Relaxed structures from a DFT study of the gas-phase ligand exchange AlF3 + SiH2Cl2 → AlClF2 + SiH2ClF

They can include metastable forms and fragments. Learned potentials proposed many of the starting structures.

A free molecule (1 Cl, 1 F, 2 H and 1 Si atoms, singlet), relaxed in ωB97X-D3(BJ):
5
pbc="F F F"
F 1.11 0.546 -1.009
Si 0.09 -0.055 0.059
H 0.446 0.473 1.389
H 0.144 -1.527 -0.023
Cl -1.79 0.564 -0.415

The products' complex (1 Al, 2 Cl, 3 F, 2 H and 1 Si atoms, singlet), relaxed in ωB97X-D3(BJ):
9
pbc="F F F"
Al -1.344 -0.743 0.619
F 0.556 -0.542 0.39
F -1.571 0.48 -0.501
F -1.579 -2.282 0.085
Cl -1.677 -0.266 2.615
Si 1.119 0.656 -0.645
H 0.686 0.284 -1.993
H 0.682 1.934 -0.08
Cl 3.128 0.479 -0.49
